Relaxed structures from a DFT study of gaseous TiCl3(NSi2H6); name: trichloro(disilylamido)titanium

They can include metastable forms and fragments. An ion may have rearranged or come apart. Learned potentials proposed many of the starting structures.

The neutral form of TiCl3(NSi2H6) (3 Cl, 6 H, 1 N, 2 Si and 1 Ti atoms, singlet), relaxed in ωB97X-D3(BJ):
13
pbc="F F F"
Ti -1.309 0.748 0.902
Cl -2.267 -0.802 2.111
Cl -2.691 1.561 -0.573
Cl -0.467 2.332 2.152
Si 1.313 -0.749 0.857
N 0.027 -0.01 -0.072
Si 0.076 -0.041 -1.824
H 0.978 -0.57 2.289
H 2.599 -0.081 0.543
H 1.396 -2.193 0.527
H 0.116 1.337 -2.361
H -1.095 -0.773 -2.357
H 1.325 -0.759 -2.193

The cation of TiCl3(NSi2H6) (3 Cl, 6 H, 1 N, 2 Si and 1 Ti atoms, charge +1, doublet), relaxed in ωB97X-D3(BJ):
13
pbc="F F F"
Ti -1.458 0.823 0.923
Cl -2.258 -0.781 2.076
Cl -2.785 1.554 -0.577
Cl -0.492 2.358 2.042
Si 1.377 -0.8 0.909
N 0.058 -0.034 -0.059
Si 0.144 -0.058 -1.863
H 1.062 -0.598 2.334
H 2.593 -0.094 0.449
H 1.321 -2.213 0.471
H 0.138 1.376 -2.224
H -1.09 -0.768 -2.26
H 1.389 -0.765 -2.221

The anion of TiCl3(NSi2H6) (3 Cl, 6 H, 1 N, 2 Si and 1 Ti atoms, charge -1, doublet), relaxed in ωB97X-D3(BJ):
13
pbc="F F F"
Ti -1.356 0.778 0.956
Cl -2.333 -0.746 2.363
Cl -2.927 1.416 -0.592
Cl -0.35 2.59 1.943
Si 1.298 -0.836 0.825
N 0.064 -0.082 -0.077
Si 0.096 0.017 -1.782
H 1.037 -0.639 2.277
H 2.657 -0.285 0.528
H 1.393 -2.309 0.577
H 0.05 1.416 -2.289
H -1.006 -0.74 -2.439
H 1.377 -0.581 -2.29

The neutral form of TiCl2(NSi2H6) (2 Cl, 6 H, 1 N, 2 Si and 1 Ti atoms, doublet), relaxed in ωB97X-D3(BJ):
12
pbc="F F F"
Ti -1.809 -0.133 0.61
Cl -2.344 -1.874 1.874
Cl -3.245 1.436 -0.019
Si 0.83 -1.446 -0.429
N -0.043 -0.008 0.011
Si 0.696 1.562 -0.081
H -0.148 -2.547 -0.594
H 1.544 -1.215 -1.709
H 1.816 -1.808 0.617
H -0.166 2.51 0.665
H 2.042 1.516 0.543
H 0.828 2.007 -1.488

The cation of TiCl2(NSi2H6) (2 Cl, 6 H, 1 N, 2 Si and 1 Ti atoms, charge +1, singlet), relaxed in ωB97X-D3(BJ):
12
pbc="F F F"
Ti -1.028 -0.724 0.061
Cl -2.022 -0.888 1.949
Cl -1.672 -1.71 -1.725
Si 1.614 -0.879 0.344
N 0.506 0.355 -0.035
Si -0.313 1.794 -0.424
H 2.228 -0.8 1.675
H 2.458 -1.343 -0.763
H 0.447 -1.93 0.468
H -0.371 2.804 0.639
H -1.701 1.05 -0.389
H -0.146 2.271 -1.802

The anion of TiCl2(NSi2H6) (2 Cl, 6 H, 1 N, 2 Si and 1 Ti atoms, charge -1, triplet), relaxed in ωB97X-D3(BJ):
12
pbc="F F F"
Ti -1.736 0.163 0.958
Cl -1.649 -0.848 3.076
Cl -3.471 1.307 -0.112
Si 0.392 -1.524 -0.653
N 0.048 0.01 -0.041
Si 0.995 1.401 -0.142
H -0.686 -2.48 -0.262
H 0.488 -1.582 -2.148
H 1.682 -2.105 -0.161
H 0.298 2.552 0.504
H 2.332 1.285 0.527
H 1.308 1.822 -1.546
